Relaxed structures: P63/mmc Ru(10-11) on F-43m BN(110)

5 cells of Ru(10-11) on 7 of BN(110), with [1-10-1] along [1-11]; the film is strained by +0.1% and −1.8% in the plane and +0.7% along its normal. The learned potential PET-MAD placed the film on the substrate, for up to three pairs of terminations. DFT then relaxed up to 6 Å on each side of the interface, with the rest of the substrate held and the rest of the film rigid, and the same atoms of each slab alone.

The strained slab of P63/mmc Ru(10-11) alone (Ru60), relaxed in r2SCAN+rVV10:
60
Lattice="-5.1061 3.6106 0 -7.6592 -7.2211 0 0 0 24" pbc="T T F"
Ru -9.22 -5.242 6.787
Ru -6.667 -4.52 6.787
Ru -4.114 -3.798 6.787
Ru -6.667 0.535 6.787
Ru -4.114 1.257 6.787
Ru -11.079 -3.455 7.066
Ru -8.525 -2.733 7.066
Ru -5.972 -2.011 7.066
Ru -3.419 -1.289 7.066
Ru -0.866 -0.567 7.066
Ru -7.641 -5.956 8.741
Ru -10.194 -1.623 8.741
Ru -7.641 -0.901 8.74
Ru -5.088 -0.179 8.741
Ru -2.535 0.543 8.741
Ru -9.508 -4.161 9.047
Ru -6.955 -3.439 9.047
Ru -4.402 -2.717 9.047
Ru -6.955 1.616 9.047
Ru -4.402 2.338 9.047
Ru -11.173 -3.1 10.816
Ru -8.62 -2.378 10.816
Ru -6.066 -1.656 10.816
Ru -3.513 -0.934 10.816
Ru -0.96 -0.212 10.816
Ru -7.931 -4.899 11.143
Ru -5.378 -4.177 11.143
Ru -7.931 0.155 11.143
Ru -5.378 0.877 11.143
Ru -2.825 1.6 11.143
Ru -9.594 -3.825 12.856
Ru -7.041 -3.103 12.856
Ru -4.488 -2.381 12.856
Ru -1.935 -1.659 12.856
Ru -4.488 2.674 12.856
Ru -6.356 -5.626 13.186
Ru -8.909 -1.293 13.186
Ru -6.356 -0.571 13.186
Ru -3.803 0.151 13.186
Ru -1.25 0.873 13.186
Ru -8.02 -4.551 14.95
Ru -5.467 -3.829 14.95
Ru -8.02 0.504 14.95
Ru -5.467 1.226 14.95
Ru -2.914 1.948 14.95
Ru -12.441 -3.469 15.247
Ru -9.888 -2.746 15.247
Ru -7.335 -2.024 15.247
Ru -4.782 -1.302 15.247
Ru -2.229 -0.58 15.247
Ru -9.009 -5.955 16.943
Ru -6.456 -5.233 16.943
Ru -9.009 -0.9 16.943
Ru -6.456 -0.178 16.943
Ru -3.903 0.544 16.943
Ru -10.879 -4.163 17.217
Ru -8.325 -3.441 17.217
Ru -5.772 -2.719 17.217
Ru -3.219 -1.997 17.217
Ru -5.772 2.336 17.217
